Relaxed structures: P63/mmc Co(0001) on P63/mmc CrSb(0001)

3 cells of Co(0001) on 1 of CrSb(0001), with [01-10] along [11-20]; the film is strained by −2.6% and −2.6% in the plane and +2.9% along its normal. The learned potential PET-MAD placed the film on the substrate, for up to three pairs of terminations. DFT then relaxed up to 6 Å on each side of the interface, with the rest of the substrate held and the rest of the film rigid, and the same atoms of each slab alone.

The interface (18 Co, 5 Cr and 5 Sb atoms), relaxed in r2SCAN+rVV10:
28
Lattice="4.1609 0 0 -2.0805 3.6035 0 0 0 38.4" pbc="T T F"
Sb 2.08 1.201 6.995
Cr 0 0 8.37
Sb 0 2.402 9.745
Cr 0 0 11.121
Sb 2.08 1.201 12.496
Cr 0 0 13.871
Sb 0 2.402 15.261
Cr -2.078 3.602 16.615
Sb 2.084 1.198 18.059
Cr -2.073 3.598 19.313
Co 2.771 0.021 21.405
Co 0.76 1.259 21.378
Co -1.319 2.385 21.397
Co 1.417 0.021 23.387
Co -0.642 1.212 23.386
Co 1.435 2.429 23.383
Co 2.816 0.019 25.459
Co 0.738 1.22 25.464
Co -1.345 2.419 25.46
Co 1.43 0.019 27.457
Co -0.651 1.22 27.457
Co 1.43 2.421 27.457
Co 2.817 0.019 29.515
Co 0.736 1.22 29.515
Co -1.345 2.421 29.515
Co 1.43 0.019 31.574
Co -0.651 1.22 31.574
Co 1.43 2.421 31.574

The slab of P63/mmc CrSb(0001) alone (5 Cr and 5 Sb atoms), relaxed in r2SCAN+rVV10:
10
Lattice="4.1609 0 0 -2.0805 3.6035 0 0 0 25.6" pbc="T T F"
Sb 2.08 1.201 6.611
Cr 0 0 7.987
Sb 0 2.402 9.362
Cr 0 0 10.737
Sb 2.08 1.201 12.112
Cr 0 0 13.488
Sb -0.002 2.404 14.884
Cr 0.001 0 16.242
Sb 2.084 1.199 17.667
Cr -2.078 3.602 18.943

The strained slab of P63/mmc Co(0001) alone (18 Co atoms), relaxed in r2SCAN+rVV10:
18
Lattice="4.1609 0 0 -2.0805 3.6035 0 0 0 24" pbc="T T F"
Co 2.815 0.031 6.977
Co 0.735 1.232 6.977
Co -1.346 2.433 6.977
Co 1.43 0.034 8.937
Co -0.65 1.235 8.937
Co 1.43 2.436 8.937
Co 2.814 0.029 11.028
Co 0.734 1.23 11.028
Co -1.347 2.431 11.028
Co 1.428 0.031 13.029
Co -0.652 1.232 13.029
Co 1.428 2.433 13.029
Co 2.815 0.031 15.088
Co 0.735 1.232 15.088
Co -1.346 2.433 15.088
Co 1.428 0.031 17.146
Co -0.652 1.232 17.146
Co 1.428 2.433 17.146
